Relaxed surfaces of Dy3Ag6Sn5 (Immm)

Miller indices refer to the conventional cell with roughly a = 4.5 Å, b = 10.2 Å, c = 13.3 Å. A slab's termination, or an adsorbate's site, needn't be the most stable one. Unless it was free, the lattice is the bulk crystal's, which may come from another functional.

A (011) slab (6 Ag, 3 Dy and 5 Sn atoms), relaxed in RPBE with the first 5 atoms held:
14
Lattice="4.5597 0 0 2.2798 8.6269 0 0 0 22.5372" pbc="T T F"
Ag 4.56 4.393 10.018
Ag 2.28 6.064 10.96
Dy 4.56 0.735 11.067
Sn 2.28 3.201 11.171
Ag 4.56 7.364 12.37
Sn 4.56 2.814 7.46
Ag 2.28 8.533 8.019
Dy 2.28 4.993 8.064
Ag 2.28 1.626 8.717
Sn 4.56 7.25 9.297
Dy 4.56 4.207 13.291
Sn 2.28 1.907 13.758
Sn 2.28 6.324 13.945
Ag 4.56 0.417 14.099

A (011) slab (6 Ag, 3 Dy and 5 Sn atoms), relaxed in RPBE with the first 6 atoms held:
14
Lattice="4.5597 0 0 2.2798 8.6269 0 0 0 22.5372" pbc="T T F"
Ag 4.56 0.417 7.188
Sn 2.28 6.324 7.343
Sn 2.28 1.907 7.529
Dy 4.56 4.207 7.996
Ag 4.56 7.364 8.917
Sn 2.28 3.201 10.117
Ag 2.28 6.091 10.229
Dy 4.56 0.763 10.333
Ag 4.56 4.248 11.31
Sn 4.56 7.199 11.974
Ag 2.28 1.597 12.61
Dy 2.28 4.972 13.196
Ag 2.28 8.482 13.31
Sn 4.56 2.783 13.89

A (011) slab with H added as an adsorbate (12 Ag, 6 Dy, 1 H and 10 Sn atoms), relaxed in RPBE with the first 12 atoms held:
29
Lattice="2.2798 8.6269 0 -9.1193 0 0 0 0 22.5372" pbc="T T F"
Ag -4.56 0.417 7.188
Ag 0 0.417 7.188
Sn -6.84 6.324 7.343
Sn -2.28 6.324 7.343
Sn -6.84 1.907 7.529
Sn -2.28 1.907 7.529
Dy -4.56 4.207 7.996
Dy 0 4.207 7.996
Ag -4.56 7.364 8.917
Ag 0 7.364 8.917
Sn -6.84 3.201 10.117
Sn -2.28 3.201 10.117
Ag -2.278 6.072 10.219
Dy -4.566 0.759 10.318
Ag -6.842 6.094 10.259
Dy 0.002 0.738 10.399
Ag 0.011 4.245 11.334
Ag -4.572 4.258 11.326
Sn -4.54 7.232 11.867
Sn -0.015 7.217 11.87
Ag -6.852 1.537 12.627
Ag -2.269 1.53 12.619
Dy -2.279 4.93 13.17
Dy -6.839 5.035 13.292
Ag -2.28 8.456 13.285
Ag -6.843 8.356 13.541
Sn -0.005 2.703 13.864
Sn -4.556 2.762 13.867
H -6.842 6.802 14.555

A (011) slab with H added as an adsorbate (12 Ag, 6 Dy, 1 H and 10 Sn atoms), relaxed in RPBE with the first 12 atoms held:
29
Lattice="2.2798 8.6269 0 -9.1193 0 0 0 0 22.5372" pbc="T T F"
Ag -4.56 0.417 7.188
Ag 0 0.417 7.188
Sn -6.84 6.324 7.343
Sn -2.28 6.324 7.343
Sn -6.84 1.907 7.529
Sn -2.28 1.907 7.529
Dy -4.56 4.207 7.996
Dy 0 4.207 7.996
Ag -4.56 7.364 8.917
Ag 0 7.364 8.917
Sn -6.84 3.201 10.117
Sn -2.28 3.201 10.117
Dy -4.572 0.757 10.246
Ag -6.883 6.048 10.237
Dy -0.011 0.735 10.311
Ag -2.236 6.073 10.268
Ag -4.56 4.237 11.235
Ag 0 4.24 11.484
Sn -4.594 7.263 11.812
Sn 0.06 7.098 12.04
Ag -6.945 1.606 12.587
Ag -2.192 1.573 12.572
Ag -2.261 8.354 13.134
Ag -6.846 8.495 13.311
Dy -6.476 5.018 13.375
Dy -2.637 5.004 13.366
Sn -4.56 2.537 13.713
Sn -0.011 2.823 14.022
H -4.554 5.466 14.413

A (011) slab with OH added as an adsorbate (12 Ag, 6 Dy, 1 H, 1 O and 10 Sn atoms), relaxed in RPBE with the first 12 atoms held:
30
Lattice="2.2798 8.6269 0 -9.1193 0 0 0 0 22.5372" pbc="T T F"
Ag -4.56 0.417 7.188
Ag 0 0.417 7.188
Sn -6.84 6.324 7.343
Sn -2.28 6.324 7.343
Sn -6.84 1.907 7.529
Sn -2.28 1.907 7.529
Dy -4.56 4.207 7.996
Dy 0 4.207 7.996
Ag -4.56 7.364 8.917
Ag 0 7.364 8.917
Sn -6.84 3.201 10.117
Sn -2.28 3.201 10.117
Ag -2.279 6.051 10.207
Dy -4.575 0.748 10.31
Dy 0.012 0.751 10.322
Ag -6.844 6.088 10.269
Ag -4.577 4.26 11.345
Ag 0.016 4.234 11.362
Sn -4.519 7.215 11.869
Sn -0.04 7.195 11.867
Ag -2.281 1.529 12.571
Ag -6.836 1.582 12.633
Dy -2.281 4.928 13.181
Ag -6.834 8.432 13.242
Ag -2.286 8.439 13.29
Dy -6.834 5.017 13.437
Sn -4.521 2.715 13.875
Sn -0.036 2.694 13.892
O -6.828 6.208 15.099
H -6.79 6.608 15.974
